Relaxed surfaces of InHf3N2 (P63/mmc)

Miller indices refer to the conventional cell with roughly a = 3.2 Å, c = 20.2 Å. A slab's termination, or an adsorbate's site, needn't be the most stable one. Unless it was free, the lattice is the bulk crystal's, which may come from another functional.

A (0001) slab with H added as an adsorbate (HHf18In6N12), relaxed in r2SCAN with the first 27 atoms held:
37
Lattice="0 5.5437 0 -4.801 2.7718 0 0 0 32.8002" pbc="T T F"
In 0 0 6.204
In -1.6 2.772 6.204
In -3.201 5.544 6.204
Hf -1.6 0.924 8.68
Hf -3.201 3.696 8.68
Hf 0 3.696 8.68
N -3.201 1.848 10.033
N 0 1.848 10.033
N -1.6 4.62 10.033
Hf 0 0 11.314
Hf -1.6 2.772 11.314
Hf -3.201 5.544 11.314
N -1.6 0.924 12.595
N -3.201 3.696 12.595
N 0 3.696 12.595
Hf -3.201 1.848 13.922
Hf 0 1.848 13.922
Hf -1.6 4.62 13.922
In 0 0 16.379
In -1.6 2.772 16.379
In -3.201 5.544 16.379
Hf -3.201 1.848 18.836
Hf 0 1.848 18.836
Hf -1.6 4.62 18.836
N -1.6 0.924 20.162
N -3.201 3.696 20.162
N 0 3.696 20.162
Hf 0 0 21.449
Hf -1.6 2.772 21.44
Hf -3.201 5.544 21.449
N -3.182 1.859 22.717
N -0.019 1.859 22.717
N -1.6 4.598 22.717
Hf -3.214 3.703 24.043
Hf -4.788 6.475 24.043
Hf -1.6 6.453 24.043
H -1.6 2.772 24.939

A (0001) slab with H added as an adsorbate (HHf18In6N12), relaxed in r2SCAN with the first 27 atoms held:
37
Lattice="0 5.5437 0 -4.801 2.7718 0 0 0 32.8002" pbc="T T F"
In 0 0 6.204
In -1.6 2.772 6.204
In -3.201 5.544 6.204
Hf -1.6 0.924 8.68
Hf -3.201 3.696 8.68
Hf 0 3.696 8.68
N -3.201 1.848 10.033
N 0 1.848 10.033
N -1.6 4.62 10.033
Hf 0 0 11.314
Hf -1.6 2.772 11.314
Hf -3.201 5.544 11.314
N -1.6 0.924 12.595
N -3.201 3.696 12.595
N 0 3.696 12.595
Hf -3.201 1.848 13.922
Hf 0 1.848 13.922
Hf -1.6 4.62 13.922
In 0 0 16.379
In -1.6 2.772 16.379
In -3.201 5.544 16.379
Hf -3.201 1.848 18.836
Hf 0 1.848 18.836
Hf -1.6 4.62 18.836
N -1.6 0.924 20.162
N -3.201 3.696 20.162
N 0 3.696 20.162
Hf -0.006 0.004 21.442
Hf -1.594 2.775 21.441
Hf -3.201 5.537 21.441
N -3.201 1.848 22.688
N 0 1.848 22.723
N -1.601 4.62 22.723
Hf -1.63 0.941 24.061
Hf -3.201 3.662 24.061
Hf -4.772 6.485 24.061
H -3.201 1.848 25.161
